Relaxed structures from a DFT study of CFCO adsorbed on Cu(111)

They can include metastable forms and reference structures, such as a clean host or a free molecule. Learned potentials proposed many of the starting structures, and made any amorphous part.

A slab (C2Cu64FO), relaxed in rev-vdW-DF2 with the first 32 atoms held:
68
Lattice="10.2041 0 0 -5.102 8.837 0 0 0 22.5" pbc="T T F"
Cu 1.276 0.736 6
Cu 3.826 0.736 6
Cu 6.378 0.736 6
Cu 8.929 0.736 6
Cu 0 2.946 6
Cu 2.551 2.946 6
Cu 5.102 2.946 6
Cu 7.653 2.946 6
Cu -1.276 5.155 6
Cu 1.275 5.155 6
Cu 3.826 5.155 6
Cu 6.378 5.155 6
Cu -2.551 7.364 6
Cu 0 7.364 6
Cu 2.551 7.364 6
Cu 5.102 7.364 6
Cu 0 0 8.083
Cu 2.551 0 8.083
Cu 5.102 0 8.083
Cu 7.653 0 8.083
Cu -1.276 2.209 8.083
Cu 1.275 2.209 8.083
Cu 3.826 2.209 8.083
Cu 6.378 2.209 8.083
Cu -2.551 4.418 8.083
Cu 0 4.418 8.083
Cu 2.551 4.418 8.083
Cu 5.102 4.418 8.083
Cu -3.827 6.628 8.083
Cu -1.276 6.628 8.083
Cu 1.276 6.628 8.083
Cu 3.826 6.628 8.083
Cu -0.032 1.49 10.145
Cu 2.513 1.487 10.13
Cu 5.059 1.487 10.132
Cu 7.624 1.494 10.148
Cu -1.297 3.709 10.149
Cu 6.348 3.7 10.145
Cu -2.578 5.917 10.143
Cu 5.071 5.905 10.141
Cu -1.318 8.122 10.133
Cu 3.789 8.12 10.149
Cu 1.25 3.713 10.161
Cu 3.798 3.712 10.16
Cu -0.008 5.912 10.159
Cu 2.539 5.92 10.19
Cu -3.895 8.106 10.181
Cu 1.258 8.121 10.162
Cu 1.224 0.757 12.197
Cu 3.769 0.758 12.207
Cu 6.316 0.805 12.199
Cu 8.894 0.808 12.191
Cu 2.518 2.928 12.186
Cu 5.088 2.934 12.196
Cu -0.026 2.986 12.198
Cu 7.63 2.978 12.215
Cu -1.294 5.187 12.198
Cu 6.386 5.162 12.187
Cu -2.609 7.389 12.199
Cu -0.081 7.423 12.186
Cu 3.876 5.072 12.271
Cu 1.281 5.204 12.272
Cu 5.006 7.368 12.266
Cu 2.445 7.515 12.288
C 3.786 6.614 13.696
C 2.534 5.959 13.797
O 1.771 5.524 14.656
F 4.37 6.907 14.913

A slab (C2Cu64FO), relaxed in rev-vdW-DF2 with the first 32 atoms held:
68
Lattice="10.2041 0 0 -5.102 8.837 0 0 0 22.5" pbc="T T F"
Cu 1.276 0.736 6
Cu 3.826 0.736 6
Cu 6.378 0.736 6
Cu 8.929 0.736 6
Cu 0 2.946 6
Cu 2.551 2.946 6
Cu 5.102 2.946 6
Cu 7.653 2.946 6
Cu -1.276 5.155 6
Cu 1.275 5.155 6
Cu 3.826 5.155 6
Cu 6.378 5.155 6
Cu -2.551 7.364 6
Cu 0 7.364 6
Cu 2.551 7.364 6
Cu 5.102 7.364 6
Cu 0 0 8.083
Cu 2.551 0 8.083
Cu 5.102 0 8.083
Cu 7.653 0 8.083
Cu -1.276 2.209 8.083
Cu 1.275 2.209 8.083
Cu 3.826 2.209 8.083
Cu 6.378 2.209 8.083
Cu -2.551 4.418 8.083
Cu 0 4.418 8.083
Cu 2.551 4.418 8.083
Cu 5.102 4.418 8.083
Cu -3.827 6.628 8.083
Cu -1.276 6.628 8.083
Cu 1.276 6.628 8.083
Cu 3.826 6.628 8.083
Cu 5.064 1.497 10.14
Cu 7.621 1.491 10.142
Cu -1.308 3.696 10.142
Cu 3.795 3.7 10.141
Cu 6.337 3.703 10.14
Cu -2.585 5.902 10.137
Cu -1.302 8.124 10.137
Cu 1.248 8.121 10.142
Cu -0.019 1.48 10.166
Cu 2.494 1.48 10.185
Cu 1.247 3.699 10.15
Cu -0.03 5.908 10.151
Cu 2.522 5.907 10.15
Cu 5.067 5.937 10.184
Cu -3.859 8.119 10.155
Cu 3.811 8.113 10.166
Cu 3.803 0.758 12.198
Cu 6.322 0.762 12.198
Cu 8.833 0.791 12.182
Cu -0.037 2.983 12.193
Cu 2.516 2.975 12.208
Cu 5.058 2.971 12.209
Cu 7.603 2.981 12.198
Cu -1.304 5.166 12.206
Cu 1.241 5.175 12.217
Cu 3.783 5.17 12.208
Cu 6.347 5.164 12.198
Cu -2.534 7.354 12.156
Cu -0.024 7.383 12.206
Cu 2.5 7.377 12.193
Cu 1.251 0.76 12.323
Cu 5.069 7.373 12.322
C -4.666 8.584 13.862
F 9.59 0.355 14.605
C -3.728 8.037 14.669
O -2.922 7.566 15.374

A slab (C2Cu64FO), relaxed in rev-vdW-DF2 with the first 32 atoms held:
68
Lattice="10.2041 0 0 -5.102 8.837 0 0 0 22.5" pbc="T T F"
Cu 1.276 0.736 6
Cu 3.826 0.736 6
Cu 6.378 0.736 6
Cu 8.929 0.736 6
Cu 0 2.946 6
Cu 2.551 2.946 6
Cu 5.102 2.946 6
Cu 7.653 2.946 6
Cu -1.276 5.155 6
Cu 1.275 5.155 6
Cu 3.826 5.155 6
Cu 6.378 5.155 6
Cu -2.551 7.364 6
Cu 0 7.364 6
Cu 2.551 7.364 6
Cu 5.102 7.364 6
Cu 0 0 8.083
Cu 2.551 0 8.083
Cu 5.102 0 8.083
Cu 7.653 0 8.083
Cu -1.276 2.209 8.083
Cu 1.275 2.209 8.083
Cu 3.826 2.209 8.083
Cu 6.378 2.209 8.083
Cu -2.551 4.418 8.083
Cu 0 4.418 8.083
Cu 2.551 4.418 8.083
Cu 5.102 4.418 8.083
Cu -3.827 6.628 8.083
Cu -1.276 6.628 8.083
Cu 1.276 6.628 8.083
Cu 3.826 6.628 8.083
Cu -0.034 1.486 10.146
Cu 5.074 1.484 10.141
Cu 1.241 3.699 10.143
Cu 3.793 3.701 10.137
Cu -0.033 5.908 10.141
Cu 2.525 5.912 10.141
Cu -3.86 8.112 10.145
Cu -1.305 8.116 10.143
Cu 1.25 8.118 10.137
Cu 3.795 8.116 10.142
Cu 2.517 1.486 10.15
Cu 7.617 1.52 10.185
Cu -1.32 3.694 10.163
Cu 6.349 3.701 10.161
Cu -2.592 5.9 10.164
Cu 5.098 5.888 10.183
Cu 3.776 0.747 12.21
Cu 6.326 0.741 12.197
Cu 1.232 0.753 12.213
Cu 8.891 0.751 12.206
Cu 5.009 2.934 12.16
Cu -0.027 2.956 12.191
Cu 2.498 2.962 12.207
Cu -1.263 5.207 12.176
Cu 1.25 5.176 12.199
Cu 3.771 5.171 12.2
Cu -2.591 7.402 12.189
Cu -0.031 7.396 12.2
Cu 2.514 7.386 12.207
Cu 5.059 7.388 12.205
Cu 7.6 2.954 12.329
Cu 6.332 5.179 12.336
C 7.161 4.17 13.879
F -1.976 4.773 14.602
C 6.223 3.649 14.7
O 5.412 3.198 15.411

A slab (C2Cu64FO), relaxed in rev-vdW-DF2 with the first 32 atoms held:
68
Lattice="10.2041 0 0 -5.102 8.837 0 0 0 22.5" pbc="T T F"
Cu 1.276 0.736 6
Cu 3.826 0.736 6
Cu 6.378 0.736 6
Cu 8.929 0.736 6
Cu 0 2.946 6
Cu 2.551 2.946 6
Cu 5.102 2.946 6
Cu 7.653 2.946 6
Cu -1.276 5.155 6
Cu 1.275 5.155 6
Cu 3.826 5.155 6
Cu 6.378 5.155 6
Cu -2.551 7.364 6
Cu 0 7.364 6
Cu 2.551 7.364 6
Cu 5.102 7.364 6
Cu 0 0 8.083
Cu 2.551 0 8.083
Cu 5.102 0 8.083
Cu 7.653 0 8.083
Cu -1.276 2.209 8.083
Cu 1.275 2.209 8.083
Cu 3.826 2.209 8.083
Cu 6.378 2.209 8.083
Cu -2.551 4.418 8.083
Cu 0 4.418 8.083
Cu 2.551 4.418 8.083
Cu 5.102 4.418 8.083
Cu -3.827 6.628 8.083
Cu -1.276 6.628 8.083
Cu 1.276 6.628 8.083
Cu 3.826 6.628 8.083
Cu -0.034 1.483 10.145
Cu 2.521 1.487 10.143
Cu 5.076 1.49 10.137
Cu 7.621 1.488 10.142
Cu -1.31 3.694 10.146
Cu 3.798 3.692 10.14
Cu -0.035 5.908 10.143
Cu 2.517 5.91 10.136
Cu -1.31 8.116 10.142
Cu 1.248 8.12 10.141
Cu 1.241 3.694 10.15
Cu 6.341 3.728 10.184
Cu -2.597 5.903 10.163
Cu 5.073 5.909 10.16
Cu -3.869 8.108 10.164
Cu 3.821 8.097 10.182
Cu 1.234 0.772 12.19
Cu 3.793 0.766 12.2
Cu 6.339 0.757 12.207
Cu 8.884 0.758 12.205
Cu 5.049 2.947 12.196
Cu -0.045 2.961 12.213
Cu 2.499 2.954 12.21
Cu 7.614 2.959 12.206
Cu 3.731 5.142 12.157
Cu -1.305 5.164 12.192
Cu 1.221 5.17 12.207
Cu -2.541 7.414 12.179
Cu -0.028 7.384 12.199
Cu 2.493 7.38 12.199
Cu 6.322 5.161 12.327
Cu 5.054 7.386 12.335
C 5.865 6.366 13.879
F -3.28 6.964 14.616
C 4.918 5.837 14.684
O 4.098 5.377 15.38

A slab (C2Cu64FO), relaxed in rev-vdW-DF2 with the first 32 atoms held:
68
Lattice="10.2041 0 0 -5.102 8.837 0 0 0 22.5" pbc="T T F"
Cu 1.276 0.736 6
Cu 3.826 0.736 6
Cu 6.378 0.736 6
Cu 8.929 0.736 6
Cu 0 2.946 6
Cu 2.551 2.946 6
Cu 5.102 2.946 6
Cu 7.653 2.946 6
Cu -1.276 5.155 6
Cu 1.275 5.155 6
Cu 3.826 5.155 6
Cu 6.378 5.155 6
Cu -2.551 7.364 6
Cu 0 7.364 6
Cu 2.551 7.364 6
Cu 5.102 7.364 6
Cu 0 0 8.083
Cu 2.551 0 8.083
Cu 5.102 0 8.083
Cu 7.653 0 8.083
Cu -1.276 2.209 8.083
Cu 1.275 2.209 8.083
Cu 3.826 2.209 8.083
Cu 6.378 2.209 8.083
Cu -2.551 4.418 8.083
Cu 0 4.418 8.083
Cu 2.551 4.418 8.083
Cu 5.102 4.418 8.083
Cu -3.827 6.628 8.083
Cu -1.276 6.628 8.083
Cu 1.276 6.628 8.083
Cu 3.826 6.628 8.083
Cu -0.034 1.502 10.13
Cu 2.52 1.483 10.149
Cu 7.621 1.489 10.148
Cu -1.315 3.704 10.135
Cu 1.242 3.705 10.137
Cu -2.583 5.909 10.14
Cu 2.518 5.901 10.139
Cu 5.069 5.899 10.147
Cu -3.865 8.114 10.145
Cu 3.799 8.117 10.143
Cu 5.072 1.469 10.154
Cu 3.812 3.673 10.165
Cu 6.33 3.683 10.168
Cu -0.037 5.934 10.163
Cu -1.311 8.134 10.182
Cu 1.244 8.132 10.174
Cu 1.186 0.755 12.194
Cu 8.929 0.753 12.195
Cu -0.048 2.98 12.202
Cu 2.463 2.993 12.196
Cu 7.648 2.99 12.195
Cu 3.794 5.147 12.198
Cu -1.321 5.19 12.194
Cu 1.229 5.191 12.196
Cu 6.328 5.153 12.197
Cu -2.64 7.364 12.188
Cu 2.554 7.358 12.183
Cu 5.061 7.362 12.217
Cu 3.645 0.783 12.283
Cu 6.468 0.765 12.276
Cu 5.07 2.888 12.284
Cu -0.048 7.426 12.26
C 5.038 1.421 13.704
C 5.082 0.009 13.807
O -0.011 7.971 14.668
F 5.022 2.076 14.919
